Relaxed crystal structures

In7AlAs8 (F-43m), relaxed in HSE06+D3:
{"group": "F-43m", "cell": {"a": 11.941}, "sites": [["In", "4a", 0, 0, 0], ["In", "24g", 0.0008, 0.25, 0.25], ["Al", "4b", 0.5, 0.5, 0.5], ["As", "16e", 0.3803, 0.3803, 0.3803], ["As", "16e", 0.875, 0.875, 0.875]]}

Ga7AlAs8 (F-43m), relaxed in HSE06+D3:
{"group": "F-43m", "cell": {"a": 11.218}, "sites": [["Ga", "4a", 0, 0, 0], ["Ga", "24g", 0.0002, 0.25, 0.25], ["Al", "4b", 0.5, 0.5, 0.5], ["As", "16e", 0.3752, 0.3752, 0.3752], ["As", "16e", 0.875, 0.875, 0.875]]}

In7GaAs8 (F-43m), relaxed in HSE06+D3:
{"group": "F-43m", "cell": {"a": 11.946}, "sites": [["In", "4a", 0, 0, 0], ["In", "24g", 0.0006, 0.25, 0.25], ["Ga", "4b", 0.5, 0.5, 0.5], ["As", "16e", 0.38, 0.38, 0.38], ["As", "16e", 0.875, 0.875, 0.875]]}

In7GaSb8 (F-43m), relaxed in HSE06+D3:
{"group": "F-43m", "cell": {"a": 12.785}, "sites": [["In", "4a", 0, 0, 0], ["In", "24g", 0.0007, 0.25, 0.25], ["Ga", "4b", 0.5, 0.5, 0.5], ["Sb", "16e", 0.3794, 0.3794, 0.3794], ["Sb", "16e", 0.8749, 0.8749, 0.8749]]}

In7GaSb8 (P-4m2), relaxed in HSE06+D3:
{"group": "P-4m2", "cell": {"a": 9.034, "c": 6.391}, "sites": [["Ga", "1a", 0, 0, 0], ["In", "1b", 0.5, 0.5, 0], ["In", "2g", 0, 0.5, 0.0001], ["In", "4i", 0.2459, 0.2459, 0.5], ["Sb", "4j", 0.24, 0, 0.2372], ["Sb", "4k", 0.2489, 0.5, 0.2542]]}

In7GaAs8 (P-4m2), relaxed in HSE06+D3:
{"group": "P-4m2", "cell": {"a": 8.45, "c": 5.962}, "sites": [["Ga", "1a", 0, 0, 0], ["In", "1b", 0.5, 0.5, 0], ["In", "2g", 0, 0.5, 0.0007], ["In", "4i", 0.2455, 0.2455, 0.5], ["As", "4j", 0.2388, 0, 0.2355], ["As", "4k", 0.249, 0.5, 0.2547]]}
